Computed properties of In2CdGeSe4 (I-42m)

This crystal was modelled from Tl2CdGeSe4 (I-42m; itself a constructed crystal) by replacing Tl by In.

How was it computed?
Our DFT code relaxed the cell in HSE06, with our DFT code's soft PAW datasets, plane waves to 420 eV, Gaussian smearing of 0.02 eV. A copy was also relaxed with r2SCAN (our DFT code), the machine-learned potential MACE-MPA-0 and r2SCAN+rVV10 (VASP).

Computing times, on virtual CPUs of a shared AMD EPYC server
Method | k-points | One run
HSE06 (our DFT code) | 5×5×5 | 78 s on 4 CPUs
r2SCAN (our DFT code) | 5×5×5 | 60 s on 1 CPU
r2SCAN+rVV10 (VASP) | 5×5×5 | not given
rMS-RPBEl (VASP) | 5×5×5 | not given
r2SCAN0 (our DFT code) | 3×3×3 | 85 s on 2 CPUs
MACE-MPA-0 | n/a | under 1 s on 1 CPU
One run is the wall time to compute the 8-atom cell from scratch, at fixed geometry with those k-points, plus any analysis of its bands, orbitals and charges, which differs between methods. Semilocal runs correct the energies, forces and stresses of r2SCAN0 (our DFT code) for a coarse k-mesh, and a single run's time leaves them out.

A machine-learned potential finds that this structure, once disturbed, distorts and gains at least 6 meV per atom.

Where are the atoms?
The crystal is tetragonal (I-42m). Its primitive cell in fractional coordinates:
a, b, c = 6.641, 6.641, 6.641 Å; α, β, γ = 104.76°, 104.76°, 119.36°
Ge 0.5 0.5 0
Se 0.449 0.1198 0
Se 0.8802 0.8802 0.3292
Se 0.1198 0.449 0
Se 0.551 0.551 0.6708
Cd 0 0 0
In 0 0.5 0.5
In 0.5 0 0.5

Cd has 4 Se at 2.68 Å; Ge has 4 Se at 2.38 Å.

What does the calculation predict?
Band gap (eV): HSE06 gives 0.51, r2SCAN gives 0.25, r2SCAN+rVV10 gives 0.11
Formation energy (eV/atom): HSE06 gives −0.420, r2SCAN gives −0.433, MACE-MPA-0 gives −0.371, r2SCAN+rVV10 gives −0.421
Volume per atom (Å³): HSE06 gives 27.54, r2SCAN gives 27.25, MACE-MPA-0 gives 27.90, r2SCAN+rVV10 gives 26.47

In HSE06 the gap is direct.

What is known of its stability?
At 0 K, PBEsol in our DFT code finds it unstable, with imaginary vibration at the zone centre (down to 102i cm⁻¹).